Relaxed crystal structures

Y3AlSb4 (P63/mmc), relaxed in r2SCAN+rVV10:
{"group": "P6_3/mmc", "cell": {"a": 8.676, "c": 7.631}, "sites": [["Y", "6g", 0.5, 0, 0], ["Al", "2b", 0, 0, 0.25], ["Sb", "2c", "1/3", "2/3", 0.25], ["Sb", "6h", 0.8268, 0.6536, 0.25]]}

Y3AlSb4 (R3m), relaxed in r2SCAN+rVV10:
{"group": "R3m", "cell": {"a": 4.356, "c": 43.373}, "sites": [["Sb", "3a", 0, 0, 0], ["Y", "3a", 0, 0, 0.7054], ["Sb", "3a", 0, 0, 0.4145], ["Y", "3a", 0, 0, 0.1214], ["Sb", "3a", 0, 0, 0.8306], ["Y", "3a", 0, 0, 0.5366], ["Sb", "3a", 0, 0, 0.2493], ["Al", "3a", 0, 0, 0.9416]]}

Y3AlSb4 (P2/m), relaxed in r2SCAN+rVV10:
{"group": "P2/m", "cell": {"a": 7.569, "b": 4.333, "c": 14.398, "beta": 98.71}, "sites": [["Al", "2m", 0.2039, 0, 0.0647], ["Sb", "2m", 0.882, 0, 0.1206], ["Sb", "2n", 0.4053, 0.5, 0.1167], ["Y", "2m", 0.5918, 0, 0.2517], ["Y", "2n", 0.0945, 0.5, 0.2452], ["Sb", "2m", 0.2946, 0, 0.374], ["Sb", "2n", 0.7986, 0.5, 0.3739], ["Y", "1c", 0, 0, 0.5], ["Y", "1h", 0.5, 0.5, 0.5]]}

Y3AlSb4 (Amm2), relaxed in r2SCAN+rVV10:
{"group": "Amm2", "cell": {"a": 4.384, "b": 4.302, "c": 51.25}, "sites": [["Sb", "2a", 0, 0, 0], ["Y", "2b", 0.5, 0, 0.5013], ["Y", "2a", 0, 0, 0.0607], ["Sb", "2b", 0.5, 0, 0.5619], ["Sb", "2a", 0, 0, 0.1221], ["Y", "2b", 0.5, 0, 0.6215], ["Y", "2a", 0, 0, 0.1823], ["Sb", "2b", 0.5, 0, 0.6821], ["Sb", "2a", 0, 0, 0.244], ["Y", "2b", 0.5, 0, 0.7412], ["Y", "2a", 0, 0, 0.3043], ["Sb", "2b", 0.5, 0, 0.8011], ["Al", "2b", 0.5, 0, 0.8517], ["Sb", "2a", 0, 0, 0.8797], ["Al", "2a", 0, 0, 0.4123], ["Sb", "2b", 0.5, 0, 0.4405]]}

Y3AlSb4 (Pmm2), no spin, relaxed in r2SCAN+rVV10:
{"group": "Pmm2", "cell": {"a": 4.291, "b": 4.413, "c": 25.137}, "sites": [["Y", "1a", 0, 0, 0], ["Y", "1a", 0, 0, 0.2409], ["Y", "1a", 0, 0, 0.4874], ["Y", "1d", 0.5, 0.5, 0.1162], ["Y", "1d", 0.5, 0.5, 0.3624], ["Y", "1d", 0.5, 0.5, 0.6081], ["Al", "1b", 0, 0.5, 0.9132], ["Al", "1c", 0.5, 0, 0.7895], ["Sb", "1a", 0, 0, 0.1181], ["Sb", "1a", 0, 0, 0.3632], ["Sb", "1a", 0, 0, 0.6113], ["Sb", "1a", 0, 0, 0.8555], ["Sb", "1d", 0.5, 0.5, 0.2387], ["Sb", "1d", 0.5, 0.5, 0.4847], ["Sb", "1d", 0.5, 0.5, 0.733], ["Sb", "1d", 0.5, 0.5, 0.9879]]}

Y3AlSb4 (Pmn21), relaxed in r2SCAN+rVV10:
{"group": "Pmn2_1", "cell": {"a": 4.328, "b": 17.898, "c": 6.185}, "sites": [["Sb", "2a", 0, 0.0667, 0.05], ["Al", "2a", 0, 0.9439, 0.8183], ["Sb", "2a", 0, 0.8092, -0.0024], ["Y", "2a", 0, 0.802, 0.4905], ["Sb", "2a", 0, 0.3176, -0.0159], ["Y", "2a", 0, 0.3138, 0.4833], ["Sb", "2a", 0, 0.5629, -0.0149], ["Y", "2a", 0, 0.5597, 0.485]]}

Y3AlSb4 (P3m1), relaxed in r2SCAN+rVV10:
{"group": "P3m1", "cell": {"a": 4.364, "c": 142.995}, "sites": [["Sb", "1a", 0, 0, 0], ["Y", "1c", "2/3", "1/3", 0.0125], ["Sb", "1b", "1/3", "2/3", 0.0252], ["Y", "1a", 0, 0, 0.0378], ["Sb", "1c", "2/3", "1/3", 0.0503], ["Y", "1b", "1/3", "2/3", 0.0628], ["Sb", "1a", 0, 0, 0.0753], ["Y", "1c", "2/3", "1/3", 0.0878], ["Sb", "1b", "1/3", "2/3", 0.1003], ["Y", "1a", 0, 0, 0.1128], ["Sb", "1c", "2/3", "1/3", 0.1253], ["Y", "1b", "1/3", "2/3", 0.1378], ["Sb", "1a", 0, 0, 0.1503], ["Y", "1c", "2/3", "1/3", 0.1628], ["Sb", "1b", "1/3", "2/3", 0.1753], ["Y", "1a", 0, 0, 0.1878], ["Sb", "1c", "2/3", "1/3", 0.2004], ["Y", "1b", "1/3", "2/3", 0.2129], ["Sb", "1a", 0, 0, 0.2254], ["Y", "1c", "2/3", "1/3", 0.2379], ["Sb", "1b", "1/3", "2/3", 0.2504], ["Y", "1a", 0, 0, 0.2629], ["Sb", "1c", "2/3", "1/3", 0.2754], ["Y", "1b", "1/3", "2/3", 0.2879], ["Sb", "1a", 0, 0, 0.3004], ["Y", "1c", "2/3", "1/3", 0.3129], ["Sb", "1b", "1/3", "2/3", 0.3254], ["Y", "1a", 0, 0, 0.3379], ["Sb", "1c", "2/3", "1/3", 0.3505], ["Y", "1b", "1/3", "2/3", 0.363], ["Sb", "1a", 0, 0, 0.3755], ["Y", "1c", "2/3", "1/3", 0.388], ["Sb", "1b", "1/3", "2/3", 0.4005], ["Y", "1a", 0, 0, 0.413], ["Sb", "1c", "2/3", "1/3", 0.4255], ["Y", "1b", "1/3", "2/3", 0.438], ["Sb", "1a", 0, 0, 0.4505], ["Y", "1c", "2/3", "1/3", 0.463], ["Sb", "1b", "1/3", "2/3", 0.4755], ["Y", "1a", 0, 0, 0.488], ["Sb", "1c", "2/3", "1/3", 0.5005], ["Y", "1b", "1/3", "2/3", 0.5131], ["Sb", "1a", 0, 0, 0.5256], ["Y", "1c", "2/3", "1/3", 0.5381], ["Sb", "1b", "1/3", "2/3", 0.5506], ["Y", "1a", 0, 0, 0.5631], ["Sb", "1c", "2/3", "1/3", 0.5756], ["Y", "1b", "1/3", "2/3", 0.5881], ["Sb", "1a", 0, 0, 0.6006], ["Y", "1c", "2/3", "1/3", 0.6131], ["Sb", "1b", "1/3", "2/3", 0.6256], ["Y", "1a", 0, 0, 0.6381], ["Sb", "1c", "2/3", "1/3", 0.6506], ["Y", "1b", "1/3", "2/3", 0.6631], ["Sb", "1a", 0, 0, 0.6756], ["Y", "1c", "2/3", "1/3", 0.688], ["Sb", "1b", "1/3", "2/3", 0.7006], ["Y", "1a", 0, 0, 0.7128], ["Sb", "1c", "2/3", "1/3", 0.7256], ["Y", "1b", "1/3", "2/3", 0.7373], ["Sb", "1a", 0, 0, 0.7516], ["Al", "1c", "2/3", "1/3", 0.7582], ["Sb", "1c", "2/3", "1/3", 0.7767], ["Al", "1b", "1/3", "2/3", 0.7829], ["Sb", "1b", "1/3", "2/3", 0.8014], ["Al", "1a", 0, 0, 0.8077], ["Sb", "1a", 0, 0, 0.8263], ["Al", "1c", "2/3", "1/3", 0.8325], ["Sb", "1c", "2/3", "1/3", 0.8511], ["Al", "1b", "1/3", "2/3", 0.8574], ["Sb", "1b", "1/3", "2/3", 0.876], ["Al", "1c", "2/3", "1/3", 0.8823], ["Sb", "1c", "2/3", "1/3", 0.9008], ["Al", "1a", 0, 0, 0.9071], ["Sb", "1a", 0, 0, 0.9257], ["Al", "1b", "1/3", "2/3", 0.9319], ["Sb", "1b", "1/3", "2/3", 0.9505], ["Al", "1c", "2/3", "1/3", 0.9567], ["Sb", "1c", "2/3", "1/3", 0.9753], ["Al", "1a", 0, 0, 0.9817]]}

Y3AlSb4 (Pmn21), relaxed in r2SCAN+rVV10:
{"group": "Pmn2_1", "cell": {"a": 4.358, "b": 87.793, "c": 6.183}, "sites": [["Sb", "2a", 0, 0.0124, 0.0723], ["Al", "2a", 0, 0.9877, 0.8219], ["Sb", "2a", 0, 0.963, 0.0726], ["Al", "2a", 0, 0.0372, 0.8221], ["Sb", "2a", 0, 0.062, 0.072], ["Al", "2a", 0, 0.9383, 0.8208], ["Sb", "2a", 0, 0.9139, 0.0771], ["Al", "2a", 0, 0.087, 0.8252], ["Sb", "2a", 0, 0.1123, 0.0611], ["Al", "2a", 0, 0.8894, 0.8301], ["Sb", "2a", 0, 0.862, 0.0085], ["Y", "2a", 0, 0.8608, 0.5015], ["Sb", "2a", 0, 0.1635, -0.0048], ["Y", "2a", 0, 0.163, 0.4945], ["Sb", "2a", 0, 0.812, -0.0036], ["Y", "2a", 0, 0.8115, 0.4962], ["Sb", "2a", 0, 0.2132, -0.0035], ["Y", "2a", 0, 0.2132, 0.4965], ["Sb", "2a", 0, 0.7619, -0.0033], ["Y", "2a", 0, 0.7618, 0.4967], ["Sb", "2a", 0, 0.2631, -0.0033], ["Y", "2a", 0, 0.2631, 0.4967], ["Sb", "2a", 0, 0.712, -0.0032], ["Y", "2a", 0, 0.712, 0.4968], ["Sb", "2a", 0, 0.3129, -0.0032], ["Y", "2a", 0, 0.3129, 0.4968], ["Sb", "2a", 0, 0.6621, -0.0032], ["Y", "2a", 0, 0.6621, 0.4968], ["Sb", "2a", 0, 0.3628, -0.0032], ["Y", "2a", 0, 0.3628, 0.4968], ["Sb", "2a", 0, 0.6123, -0.0032], ["Y", "2a", 0, 0.6123, 0.4968], ["Sb", "2a", 0, 0.4127, -0.0032], ["Y", "2a", 0, 0.4127, 0.4968], ["Sb", "2a", 0, 0.5624, -0.0032], ["Y", "2a", 0, 0.5624, 0.4968], ["Sb", "2a", 0, 0.4626, -0.0032], ["Y", "2a", 0, 0.4626, 0.4968], ["Sb", "2a", 0, 0.5125, -0.0032], ["Y", "2a", 0, 0.5125, 0.4968]]}

Y3AlSb4 (Pnma), relaxed in r2SCAN+rVV10:
{"group": "Pnma", "cell": {"a": 15.209, "b": 4.266, "c": 14.279}, "sites": [["Y", "4c", 0.2221, 0.25, 0.6293], ["Y", "4c", 0.0508, 0.25, 0.3746], ["Y", "4c", 0.4295, 0.25, 0.3928], ["Al", "4c", 0.2443, 0.25, 0.9008], ["Sb", "4c", 0.2405, 0.25, 0.289], ["Sb", "4c", 0.0284, 0.25, 0.7486], ["Sb", "4c", 0.6313, 0.25, 0.4562], ["Sb", "4c", 0.8804, 0.25, 0.4849]]}

Y3AlSb4 (P3m1), no spin, relaxed in r2SCAN+rVV10:
{"group": "P3m1", "cell": {"a": 4.371, "c": 42.987}, "sites": [["Sb", "1a", 0, 0, 0], ["Y", "1c", "2/3", "1/3", 0.0395], ["Sb", "1b", "1/3", "2/3", 0.0809], ["Y", "1a", 0, 0, 0.1228], ["Sb", "1c", "2/3", "1/3", 0.1642], ["Y", "1b", "1/3", "2/3", 0.2059], ["Sb", "1a", 0, 0, 0.2472], ["Y", "1c", "2/3", "1/3", 0.2888], ["Sb", "1b", "1/3", "2/3", 0.3303], ["Y", "1a", 0, 0, 0.3717], ["Sb", "1c", "2/3", "1/3", 0.4133], ["Y", "1b", "1/3", "2/3", 0.4547], ["Sb", "1a", 0, 0, 0.4964], ["Y", "1c", "2/3", "1/3", 0.5376], ["Sb", "1b", "1/3", "2/3", 0.5794], ["Y", "1a", 0, 0, 0.6202], ["Sb", "1c", "2/3", "1/3", 0.6625], ["Y", "1b", "1/3", "2/3", 0.7022], ["Sb", "1a", 0, 0, 0.7481], ["Al", "1c", "2/3", "1/3", 0.7739], ["Al", "1c", "2/3", "1/3", 0.8335], ["Sb", "1b", "1/3", "2/3", 0.8541], ["Al", "1b", "1/3", "2/3", 0.9161], ["Sb", "1a", 0, 0, 0.9359]]}

Y3AlSb4 (Cmmm), relaxed in r2SCAN+rVV10:
{"group": "Cmmm", "cell": {"a": 8.603, "b": 12.35, "c": 4.265}, "sites": [["Al", "2a", 0, 0, 0], ["Y", "2b", 0.5, 0, 0], ["Y", "4f", 0.25, 0.25, 0.5], ["Sb", "4h", 0.2265, 0, 0.5], ["Sb", "4i", 0, 0.2474, 0]]}

AlSb (Fm-3m), no spin, relaxed in r2SCAN+rVV10:
{"group": "Fm-3m", "cell": {"a": 5.709}, "sites": [["Al", "4a", 0, 0, 0], ["Sb", "4b", 0.5, 0.5, 0.5]]}

Y3AlSb4 (Pmn21), relaxed in r2SCAN+rVV10:
{"group": "Pmn2_1", "cell": {"a": 4.353, "b": 52.848, "c": 6.183}, "sites": [["Y", "2a", 0, 0.0207, 0.0004], ["Y", "2a", 0, 0.1036, 0.0004], ["Y", "2a", 0, 0.1864, 0.0003], ["Y", "2a", 0, 0.2691, 0], ["Y", "2a", 0, 0.351, 0.0056], ["Y", "2a", 0, 0.6886, 0.9983], ["Y", "2a", 0, 0.7719, 0.0002], ["Y", "2a", 0, 0.8549, 0.0004], ["Y", "2a", 0, 0.9378, 0.0004], ["Al", "2a", 0, 0.3985, 0.3339], ["Al", "2a", 0, 0.4799, 0.3248], ["Al", "2a", 0, 0.5624, 0.3288], ["Sb", "2a", 0, 0.0207, 0.5004], ["Sb", "2a", 0, 0.1037, 0.5004], ["Sb", "2a", 0, 0.1866, 0.5004], ["Sb", "2a", 0, 0.2698, 0.5002], ["Sb", "2a", 0, 0.353, 0.5126], ["Sb", "2a", 0, 0.4392, 0.5806], ["Sb", "2a", 0, 0.5209, 0.5758], ["Sb", "2a", 0, 0.6043, 0.5647], ["Sb", "2a", 0, 0.6894, 0.4991], ["Sb", "2a", 0, 0.7721, 0.5002], ["Sb", "2a", 0, 0.8549, 0.5004], ["Sb", "2a", 0, 0.9378, 0.5004]]}
